Relaxed structures: Fd-3m Ge(110) on Fm-3m BaO(100)

2 cells of Ge(110) on 3 of BaO(100), with [1-10] along [011]; the film is strained by +3.4% and −2.5% in the plane and −0.6% along its normal. The learned potential PET-MAD placed the film on the substrate, for up to three pairs of terminations. DFT then relaxed up to 6 Å on each side of the interface, with the rest of the substrate held and the rest of the film rigid, and the same atoms of each slab alone.

The interface (Ba21Ge44H4O21), relaxed in r2SCAN+rVV10:
90
Lattice="3.9007 0 0 0 11.702 0 0 0 53.76" pbc="T T F"
Ba 3.9 3.9 6.587
Ba 3.9 7.8 6.587
Ba 3.9 11.701 6.587
O 1.946 1.942 6.725
O 1.946 5.843 6.725
O 1.946 9.743 6.725
O 3.893 0.004 9.259
Ba 1.953 1.954 9.317
O 3.893 3.905 9.259
Ba 1.953 5.855 9.317
O 3.893 7.806 9.259
Ba 1.953 9.755 9.317
Ba 0 0 12.097
O 1.95 1.95 12.097
Ba 0 3.901 12.097
O 1.95 5.851 12.097
Ba 0 7.801 12.097
O 1.95 9.752 12.097
O 0 0 14.855
Ba 1.95 1.95 14.855
O 0 3.901 14.855
Ba 1.95 5.851 14.855
O 0 7.801 14.855
Ba 1.95 9.752 14.855
Ba 0 0 17.613
O 1.95 1.95 17.613
Ba 0 3.901 17.613
O 1.95 5.851 17.613
Ba 0 7.801 17.613
O 1.95 9.752 17.613
Ba 1.968 9.725 20.306
Ba 1.975 5.842 20.364
O 0.02 7.779 20.396
O 0.017 0.041 20.47
Ba 1.97 1.951 20.492
O 0.029 3.86 20.518
O 1.927 9.739 22.812
O 1.997 5.9 22.94
Ba 0.037 7.787 23.138
Ba 3.894 11.399 23.181
O 2.076 2.136 23.277
Ba 0.051 4.125 23.266
Ge 1.968 1.653 25.081
Ge 3.042 9.428 26.137
Ge 0.062 2.558 26.357
Ge 1.102 8.173 26.843
Ge 3.239 4.583 27.888
Ge 0.809 0.765 28.025
Ge 1.249 6.068 27.972
Ge 2.808 10.966 28.075
Ge 1.049 7.85 29.925
Ge 2.967 9.378 29.987
Ge 1.061 2.022 30.093
Ge 3.026 3.466 30.067
Ge 1.048 0.562 32.015
Ge 2.998 4.938 32.015
Ge 1.048 6.414 32.015
Ge 2.998 10.789 32.015
Ge 1.048 2.012 34.003
Ge 2.999 3.488 34.003
Ge 1.048 7.863 34.003
Ge 2.999 9.339 34.003
Ge 1.048 0.562 35.991
Ge 2.998 4.938 35.991
Ge 1.048 6.414 35.991
Ge 2.998 10.789 35.991
Ge 1.048 2.012 37.98
Ge 2.999 3.488 37.98
Ge 1.048 7.863 37.98
Ge 2.999 9.339 37.98
Ge 1.048 0.562 39.968
Ge 2.998 4.938 39.968
Ge 1.048 6.414 39.968
Ge 2.998 10.789 39.968
Ge 1.051 2.01 41.954
Ge 3.002 3.488 41.953
Ge 1.051 7.861 41.954
Ge 3.002 9.339 41.953
Ge 1.054 0.559 43.938
Ge 3.003 4.94 43.937
Ge 1.054 6.41 43.938
Ge 3.003 10.791 43.937
Ge 1.053 2.038 45.877
Ge 3.003 3.463 45.877
Ge 1.053 7.889 45.877
Ge 3.003 9.313 45.877
H 1.056 1.172 47.15
H 3.006 4.323 47.155
H 1.056 7.023 47.15
H 3.006 10.174 47.155

The strained slab of Fd-3m Ge(110) alone (Ge44H4), relaxed in r2SCAN+rVV10:
48
Lattice="3.9007 0 0 0 11.702 0 0 0 34.56" pbc="T T F"
Ge 1.092 1.765 6.602
Ge 1.092 7.614 6.602
Ge 3.043 3.019 7.38
Ge 3.042 8.87 7.378
Ge 1.095 0.557 8.826
Ge 1.095 6.409 8.827
Ge 3.045 4.931 8.866
Ge 3.045 10.781 8.865
Ge 1.096 1.96 10.853
Ge 3.046 3.442 10.868
Ge 1.096 7.812 10.853
Ge 3.046 9.293 10.868
Ge 1.098 0.526 12.858
Ge 3.048 4.902 12.858
Ge 1.098 6.378 12.858
Ge 3.048 10.753 12.858
Ge 1.098 1.976 14.846
Ge 3.049 3.452 14.846
Ge 1.098 7.827 14.846
Ge 3.049 9.303 14.846
Ge 1.098 0.526 16.834
Ge 3.048 4.902 16.834
Ge 1.098 6.378 16.834
Ge 3.048 10.753 16.834
Ge 1.098 1.976 18.822
Ge 3.049 3.452 18.822
Ge 1.098 7.827 18.822
Ge 3.049 9.303 18.822
Ge 1.098 0.526 20.81
Ge 3.048 4.902 20.81
Ge 1.098 6.378 20.81
Ge 3.048 10.753 20.81
Ge 1.101 1.974 22.797
Ge 3.051 3.452 22.795
Ge 1.101 7.825 22.797
Ge 3.051 9.303 22.795
Ge 1.103 0.523 24.78
Ge 3.053 4.904 24.78
Ge 1.103 6.375 24.78
Ge 3.053 10.755 24.78
Ge 1.103 2.002 26.719
Ge 3.053 3.427 26.72
Ge 1.103 7.853 26.719
Ge 3.053 9.277 26.72
H 1.106 1.136 27.993
H 3.056 4.287 27.998
H 1.106 6.987 27.993
H 3.056 10.138 27.998
